Relaxed structures: In0.125Ga0.875As/In0.6875Al0.3125P on GaAs(001)

Each layer is strained to the substrate's lattice, and an alloy is one quasirandom cell.

A superlattice of the two layers (Al6As24Ga20In22P24), relaxed in r2SCAN:
96
Lattice="7.9917 0 0 0 7.9917 0 0 0 34.8208" pbc="T T T"
Ga 0.03 4.013 0.709
Ga 3.969 4.008 0.758
In 0.029 7.982 0.757
Ga 3.96 7.976 0.784
As 6.008 4.088 2.096
As 1.988 3.994 2.207
As 5.904 7.896 2.204
As 2.08 0.006 2.316
In 5.986 2.024 3.643
Ga 5.982 5.966 3.644
Ga 2.011 2.023 3.673
Ga 2.009 5.971 3.662
As 0.085 1.998 5.147
As 4 5.974 5.08
As 7.987 5.989 5.062
As 3.915 2.006 5.164
Ga 0.013 4.011 6.51
Ga 3.985 4.009 6.51
Ga 0.013 7.972 6.51
Ga 3.984 7.97 6.514
As 2.011 4.01 7.91
As 5.983 3.996 7.891
As 1.996 7.978 7.937
As 5.997 7.99 7.918
Ga 2.011 2.017 9.317
Ga 5.982 2.016 9.317
Ga 2.009 5.976 9.318
Ga 5.98 5.975 9.316
As 0.002 2.099 10.694
As 0.01 5.898 10.675
As 3.983 5.99 10.735
As 3.996 2.001 10.756
Ga 0.02 4.013 12.199
Ga 3.985 4.009 12.164
In 0.022 7.983 12.172
Ga 3.98 7.978 12.151
As 2.026 3.997 13.639
As 5.978 4.082 13.561
As 5.893 7.907 13.607
As 2.103 0.003 13.685
Ga 2.052 1.998 15.076
In 5.956 2.003 15.097
Ga 2.043 5.996 15.074
Ga 5.949 5.994 15.071
As 7.991 6.009 16.408
As 0.111 1.987 16.505
As 3.996 6.073 16.544
As 3.897 1.91 16.641
In 0.028 4.023 18.064
In 3.974 4.016 18.107
In 0.025 7.968 18.113
Al 3.973 7.968 18.102
P 5.881 0.007 19.495
P 1.989 4.015 19.62
P 6.009 3.984 19.556
P 2.115 7.966 19.556
In 5.96 5.996 21.038
In 2.035 1.991 21.096
In 5.959 1.992 21.079
In 2.038 5.997 21.135
P 7.959 6.007 22.543
P 7.986 1.986 22.567
P 4.003 2.1 22.681
P 4.038 5.89 22.658
Al 4.019 4.011 24.078
In 7.962 4.011 24.077
In 4.023 7.978 24.065
In 7.959 7.978 24.074
P 2.106 4.099 25.464
P 1.997 7.891 25.531
P 5.99 0.003 25.631
P 5.878 3.995 25.564
In 2.033 2.006 26.894
Al 5.959 2.001 26.896
Al 2.029 5.99 26.889
Al 5.962 5.993 26.893
P 7.991 5.971 28.135
P 7.887 2.02 28.225
P 3.997 6.1 28.246
P 4.103 1.893 28.338
In 4.019 4.017 29.687
In 7.962 4.019 29.732
Al 4.018 7.972 29.724
In 7.966 7.97 29.695
P 2.092 0.009 31.097
P 2.016 3.984 31.175
P 5.967 4.015 31.246
P 5.894 7.97 31.163
In 2.037 6.004 32.643
In 2.038 1.985 32.687
In 5.95 1.984 32.711
In 5.947 6.007 32.749
P 0.007 2.079 34.175
P 0.036 5.918 34.15
P 3.984 1.985 34.307
P 3.947 6.004 34.284
